Relaxed structures from a DFT study of an ordered monolayer of the alkene C6H12 (Si-H* + R-CH=CH2 → Si-CH2CH2R*, R = butyl) on Si(100)-(2×1), with one H on each dimer atom; 3.38 molecules per nm², 2 per cell

They can include metastable forms, forms that only their symmetry keeps from distorting, and reference structures, such as a clean host or a free molecule. Many lattices were held, and may come from another functional. Learned potentials proposed many of the starting structures, and made any amorphous part.

A slab (12 C, 36 H and 28 Si atoms), relaxed in rev-vdW-DF2 with the first 16 atoms held:
76
Lattice="5.4358 -5.4358 0 5.4358 5.4358 0 0 0 36" pbc="T T F"
H 3.521 -1.914 1
H 4.632 -0.804 1
H 0.806 0.806 1.006
H 6.239 0.804 1
H 1.912 1.912 1.006
H 7.35 1.914 1
H 3.524 3.523 1.006
H 4.63 4.63 1.006
Si 2.718 -2.718 1.928
Si 0 0 1.928
Si 5.436 0 1.928
Si 2.718 2.718 1.928
Si 4.077 -4.077 3.287
Si 1.359 -1.359 3.287
Si 6.795 -1.359 3.287
Si 4.077 1.359 3.287
Si 5.412 -2.695 4.664
Si 2.742 -0.022 4.658
Si 8.13 0.023 4.664
Si 5.457 2.696 4.658
Si 1.361 1.355 5.952
Si 4.079 4.074 5.954
Si 4.075 -1.351 6.113
Si 6.791 1.366 6.112
Si 2.722 2.711 7.288
Si 5.442 5.428 7.287
Si 2.706 -2.702 7.522
Si 5.425 0.016 7.526
Si 4.155 -4.126 8.76
Si 6.873 -1.412 8.765
Si 3.997 1.432 8.814
Si 6.716 4.148 8.815
Si 5.96 -3.213 9.974
Si 8.681 -0.491 9.973
Si 2.197 0.508 10.057
Si 4.916 3.229 10.057
H 5.622 -2.855 11.391
H 2.884 -2.035 11.441
H 8.344 -0.136 11.392
H 5.599 0.685 11.441
H 4.303 -1.068 11.816
H 7.02 1.649 11.818
C 2.45 0.043 11.896
C 5.168 2.763 11.894
C 3.254 -1.239 12.118
C 5.971 1.48 12.119
H 1.433 -0.06 12.322
H 4.15 2.663 12.321
H 2.912 0.894 12.428
H 5.629 3.614 12.427
H 6.41 -1.078 13.01
H 9.131 1.639 13
H 5.089 -2.835 13.478
H 7.802 -0.117 13.489
C 3.214 -1.765 13.557
C 5.928 0.957 13.559
C 4.036 -3.043 13.738
C 6.747 -0.321 13.746
H 2.162 -1.952 13.846
H 4.875 0.77 13.842
H 3.579 -0.981 14.248
H 6.29 1.741 14.25
H 7.18 -2.95 14.504
H 9.907 -0.241 14.482
H 5.87 -4.749 15.052
C 3.981 -3.654 15.137
H 8.574 -2.02 15.088
C 6.684 -0.926 15.148
C 10.237 0.493 15.235
C 7.503 -2.213 15.259
H 5.632 -1.127 15.413
H 8.366 1.578 15.408
H 4.349 -2.922 15.878
H 7.048 -0.189 15.887
H 10.147 0.021 16.225
H 7.4 -2.68 16.251

A slab (12 C, 36 H and 28 Si atoms), relaxed in rev-vdW-DF2 with the first 16 atoms held:
76
Lattice="8.1537 -2.7179 0 5.4358 5.4358 0 0 0 36" pbc="T T F"
H 4.632 -0.804 1
H 0.806 0.806 1.006
H 6.239 0.804 1
H 1.912 1.912 1.006
H 7.35 1.914 1
H 3.523 3.524 1.006
H 8.957 3.522 1
H 4.63 4.63 1.006
Si 0 0 1.928
Si 5.436 0 1.928
Si 2.718 2.718 1.928
Si 8.154 2.718 1.928
Si 6.795 -1.359 3.287
Si 4.077 1.359 3.287
Si 9.513 1.359 3.287
Si 6.795 4.077 3.287
Si 2.738 -0.023 4.649
Si 8.131 0.023 4.656
Si 5.457 2.694 4.651
Si 10.849 2.741 4.656
Si 1.362 1.357 5.939
Si 4.081 4.076 5.939
Si 4.07 -1.357 6.096
Si 6.788 1.362 6.098
Si 2.725 2.714 7.265
Si 5.443 5.431 7.267
Si 5.418 0.01 7.502
Si 8.138 2.728 7.503
Si 6.845 -1.433 8.735
Si 9.564 1.281 8.735
Si 4.002 1.434 8.785
Si 6.721 4.15 8.786
Si 8.646 -0.525 9.938
Si 11.367 2.193 9.935
Si 2.206 0.516 10.019
Si 4.925 3.233 10.019
H 8.295 -0.19 11.358
H 4.754 -0.142 11.418
H 11.015 2.519 11.356
H 7.469 2.582 11.43
H 6.517 1.143 11.77
H 9.235 3.857 11.755
C 2.667 0.26 11.859
C 5.38 2.983 11.861
C 3.956 -0.535 12.08
C 6.669 2.19 12.089
H 2.762 1.276 12.29
H 5.469 3.999 12.292
H 1.818 -0.21 12.387
H 4.531 2.508 12.384
H 6.507 -0.966 12.98
H 9.215 1.767 13.006
H 10.997 3.059 13.433
C 4.464 -0.517 13.525
H 8.268 0.354 13.458
C 7.17 2.214 13.538
C 5.751 -1.323 13.707
C 8.457 1.408 13.729
H 4.631 0.532 13.836
H 7.336 3.265 13.844
H 3.678 -0.907 14.197
H 6.381 1.828 14.21
H 8.382 -1.736 14.472
H 11.085 1.006 14.513
H 12.902 2.283 15.025
C 6.348 -1.277 15.112
H 10.17 -0.412 15.057
C 9.045 1.46 15.138
C 7.645 -2.082 15.216
C 10.343 0.658 15.251
H 6.536 -0.225 15.395
H 9.229 2.512 15.421
H 5.613 -1.661 15.842
H 8.306 1.076 15.864
H 8.107 -1.991 16.211
H 10.798 0.748 16.25

A slab (12 C, 36 H and 28 Si atoms), relaxed in rev-vdW-DF2 with the first 16 atoms held:
76
Lattice="5.4358 -5.4358 0 5.4358 5.4358 0 0 0 36" pbc="T T F"
H 3.521 -1.914 1
H 4.632 -0.804 1
H 0.806 0.806 1.006
H 6.239 0.804 1
H 1.912 1.912 1.006
H 7.35 1.914 1
H 3.524 3.523 1.006
H 4.63 4.63 1.006
Si 2.718 -2.718 1.928
Si 0 0 1.928
Si 5.436 0 1.928
Si 2.718 2.718 1.928
Si 4.077 -4.077 3.287
Si 1.359 -1.359 3.287
Si 6.795 -1.359 3.287
Si 4.077 1.359 3.287
Si 5.413 -2.692 4.655
Si 2.741 -0.023 4.662
Si 8.13 0.021 4.662
Si 5.459 2.693 4.664
Si 6.794 -4.07 5.946
Si 9.507 -1.363 5.954
Si 4.083 -1.361 6.109
Si 6.794 1.353 6.119
Si 5.429 -5.426 7.269
Si 8.149 -2.721 7.294
Si 2.726 -2.718 7.521
Si 5.437 -0.012 7.535
Si 1.3 -1.261 8.749
Si 6.878 -1.432 8.815
Si 9.585 1.278 8.792
Si 3.996 1.419 8.789
Si 5.949 -3.244 10.03
Si 4.942 3.237 9.959
Si 8.676 -0.511 10.054
Si 2.236 0.473 10.065
H 5.498 -2.831 11.41
H 3.584 -1.027 11.409
H 5.312 2.923 11.384
C 2.802 -0.304 11.717
H 6.689 1.19 11.713
C 8.364 -0.182 11.909
H 8.255 1.98 11.931
H 1.957 -0.912 12.088
H 7.799 -1.053 12.296
C 7.643 1.12 12.267
H 9.351 -0.213 12.411
H 4.11 1.276 12.455
H 7.171 -3.374 12.764
C 3.327 0.598 12.84
C 2.223 1.412 13.513
H 3.82 -0.036 13.605
H 6.008 2.917 13.599
C 7.371 1.239 13.77
H 1.432 0.721 13.866
H 2.236 -2.073 14.001
H 6.628 0.471 14.062
C 6.881 2.617 14.211
H 8.298 0.993 14.324
H 3.454 3 14.31
H 6.448 -1.825 14.628
C 2.705 2.272 14.678
C 7.005 -2.418 15.379
H 3.235 1.637 15.417
H 5.254 4.466 15.515
C 6.506 2.69 15.691
H 6.283 -3.153 15.781
H 5.683 1.98 15.891
H 1.495 -0.631 16.003
H 8.176 -0.731 16.112
C 6.096 4.096 16.124
H 7.362 2.348 16.302
C 7.492 -1.502 16.501
H 6.657 -0.986 17.001
H 5.781 4.123 17.18
H 8.041 -2.075 17.267
